Relaxed structures: P63/mmc C(0001) on Fm-3m RbH(100)

10 cells of C(0001) on 3 of RbH(100), with [1-100] along [011]; the film is strained by +3.0% and −0.9% in the plane and +0.3% along its normal. The learned potential PET-MAD placed the film on the substrate, for up to three pairs of terminations. DFT then relaxed up to 6 Å on each side of the interface, with the rest of the substrate held and the rest of the film rigid, and the same atoms of each slab alone.

The strained slab of P63/mmc C(0001) alone (C80), relaxed in r2SCAN+rVV10:
80
Lattice="4.2148 0 0 0 12.6445 0 0 0 24" pbc="T T F"
C 1.446 0.747 6.917
C 2.855 0.743 6.918
C 0.746 2.01 6.915
C 3.55 2.008 6.92
C 1.445 3.273 6.914
C 2.855 3.273 6.92
C 0.746 4.537 6.918
C 3.551 4.539 6.916
C 1.441 5.802 6.919
C 2.852 5.804 6.914
C 0.744 7.067 6.916
C 3.55 7.068 6.917
C 1.441 8.333 6.919
C 2.852 8.332 6.916
C 0.742 9.597 6.92
C 3.548 9.598 6.913
C 1.44 10.861 6.916
C 2.85 10.862 6.916
C 0.747 12.128 6.915
C 3.552 12.124 6.919
C 0.192 0.747 10.326
C 2.996 0.745 10.329
C 0.886 2.013 10.327
C 2.296 2.008 10.326
C 0.188 3.276 10.328
C 2.992 3.274 10.327
C 0.881 4.541 10.328
C 2.291 4.537 10.329
C 0.184 5.804 10.325
C 2.987 5.803 10.327
C 0.88 7.069 10.329
C 2.291 7.068 10.326
C 0.188 8.335 10.33
C 2.992 8.33 10.327
C 0.887 9.598 10.325
C 2.297 9.596 10.329
C 0.193 10.864 10.328
C 2.997 10.86 10.325
C 0.89 12.127 10.329
C 2.3 12.124 10.328
C 1.47 0.747 13.743
C 2.881 0.747 13.743
C 0.773 2.011 13.743
C 3.577 2.011 13.743
C 1.47 3.276 13.743
C 2.881 3.276 13.743
C 0.773 4.54 13.743
C 3.577 4.54 13.743
C 1.47 5.804 13.743
C 2.881 5.804 13.743
C 0.773 7.069 13.743
C 3.577 7.069 13.743
C 1.47 8.333 13.743
C 2.881 8.333 13.743
C 0.773 9.598 13.743
C 3.577 9.598 13.743
C 1.47 10.862 13.743
C 2.881 10.862 13.743
C 0.773 12.127 13.743
C 3.577 12.127 13.743
C 0.118 0.737 17.265
C 2.922 0.737 17.265
C 0.814 2.001 17.265
C 2.225 2.001 17.265
C 0.118 3.266 17.265
C 2.922 3.266 17.265
C 0.814 4.53 17.265
C 2.225 4.53 17.265
C 0.118 5.795 17.265
C 2.922 5.795 17.265
C 0.814 7.059 17.265
C 2.225 7.059 17.265
C 0.118 8.323 17.265
C 2.922 8.323 17.265
C 0.814 9.588 17.265
C 2.225 9.588 17.265
C 0.118 10.852 17.265
C 2.922 10.852 17.265
C 0.814 12.117 17.265
C 2.225 12.117 17.265
